Relaxed structures: P4/nmm WO3(001) on R-3m SrCN2(01-12)

3 cells of WO3(001) on 4 of SrCN2(01-12), with [100] along [01-1-1]; the film is strained by +4.3% and −0.6% in the plane and −2.2% along its normal. The learned potential PET-MAD placed the film on the substrate, for up to three pairs of terminations. DFT then relaxed up to 6 Å on each side of the interface, with the rest of the substrate held and the rest of the film rigid, and the same atoms of each slab alone.

The strained slab of P4/nmm WO3(001) alone (108 O and 36 W atoms), relaxed in r2SCAN+rVV10:
144
Lattice="0 5.533 0 -15.8087 0 0 0 0 38.4" pbc="T T F"
O -15.113 4.509 7.579
O -9.843 4.509 7.58
O -4.573 4.509 7.58
W -15.118 4.666 9.259
W -9.849 4.666 9.259
W -4.579 4.666 9.259
O -11.206 0.401 9.446
O -5.936 0.401 9.446
O -0.666 0.401 9.445
O -13.76 0.401 9.457
O -8.49 0.401 9.457
O -3.221 0.401 9.457
O -13.792 3.089 9.511
O -11.171 3.09 9.508
O -8.523 3.089 9.511
O -5.901 3.089 9.507
O -3.254 3.088 9.511
O -0.631 3.09 9.507
W -12.483 1.871 9.844
W -7.213 1.871 9.843
W -1.944 1.871 9.843
O -15.126 4.555 11.501
O -9.857 4.555 11.501
O -4.587 4.555 11.501
O -12.48 1.792 11.575
O -7.21 1.792 11.575
O -1.941 1.792 11.574
W -15.252 4.636 13.262
W -9.982 4.636 13.262
W -4.713 4.636 13.262
O -13.81 0.41 13.489
O -11.189 0.408 13.465
O -8.541 0.41 13.489
O -5.919 0.408 13.465
O -3.271 0.41 13.489
O -0.65 0.408 13.465
O -13.83 3.174 13.506
O -11.181 3.18 13.479
O -8.56 3.174 13.506
O -5.911 3.18 13.479
O -3.291 3.174 13.506
O -0.641 3.18 13.479
W -12.613 1.876 13.661
W -7.344 1.876 13.661
W -2.074 1.876 13.661
O -12.487 1.789 15.439
O -7.218 1.789 15.439
O -1.948 1.789 15.439
O -15.127 4.565 15.362
O -9.857 4.565 15.362
O -4.588 4.565 15.362
W -15.249 4.643 17.14
W -9.979 4.643 17.14
W -4.71 4.643 17.14
O -13.81 0.41 17.324
O -11.189 0.408 17.3
O -8.541 0.41 17.324
O -5.919 0.408 17.3
O -3.271 0.41 17.324
O -0.65 0.408 17.3
O -13.83 3.174 17.341
O -11.181 3.18 17.315
O -8.56 3.174 17.341
O -5.911 3.18 17.315
O -3.291 3.174 17.341
O -0.641 3.18 17.315
W -12.613 1.876 17.496
W -7.344 1.876 17.496
W -2.074 1.876 17.496
O -15.127 4.565 19.197
O -9.857 4.565 19.197
O -4.588 4.565 19.197
O -12.487 1.789 19.274
O -7.218 1.789 19.274
O -1.948 1.789 19.274
W -15.249 4.643 20.975
W -9.979 4.643 20.975
W -4.71 4.643 20.975
O -11.189 0.408 21.135
O -5.919 0.408 21.135
O -0.65 0.408 21.135
O -11.181 3.18 21.15
O -5.911 3.18 21.15
O -0.641 3.18 21.15
O -13.81 0.41 21.159
O -8.541 0.41 21.159
O -3.271 0.41 21.159
O -13.83 3.174 21.176
O -8.56 3.174 21.176
O -3.291 3.174 21.176
W -12.613 1.876 21.331
W -7.344 1.876 21.331
W -2.074 1.876 21.331
O -15.127 4.565 23.032
O -9.857 4.565 23.032
O -4.588 4.565 23.032
O -12.487 1.789 23.109
O -7.218 1.789 23.109
O -1.948 1.789 23.109
W -15.249 4.643 24.81
W -9.979 4.643 24.81
W -4.71 4.643 24.81
O -13.81 0.41 24.994
O -11.189 0.408 24.97
O -8.541 0.41 24.994
O -5.919 0.408 24.97
O -3.271 0.41 24.994
O -0.65 0.408 24.97
O -13.83 3.174 25.011
O -11.181 3.18 24.985
O -8.56 3.174 25.011
O -5.911 3.18 24.985
O -3.291 3.174 25.011
O -0.641 3.18 24.985
W -12.613 1.876 25.166
W -7.344 1.876 25.166
W -2.074 1.876 25.166
O -12.491 1.796 26.942
O -7.221 1.796 26.942
O -1.952 1.796 26.942
O -15.09 4.546 26.885
O -9.82 4.546 26.885
O -4.551 4.546 26.885
W -15.206 4.547 28.61
W -9.937 4.547 28.61
W -4.667 4.547 28.61
O -11.125 0.358 28.928
O -5.855 0.358 28.928
O -0.586 0.358 28.928
O -11.124 3.204 28.933
O -5.854 3.204 28.933
O -0.585 3.204 28.933
O -13.811 0.362 29.026
O -8.541 0.362 29.026
O -3.271 0.362 29.026
O -13.812 3.2 29.026
O -8.542 3.2 29.026
O -3.273 3.2 29.026
W -12.6 1.78 29.187
W -7.331 1.78 29.187
W -2.061 1.78 29.187
O -12.409 1.784 30.864
O -7.139 1.784 30.864
O -1.87 1.784 30.864
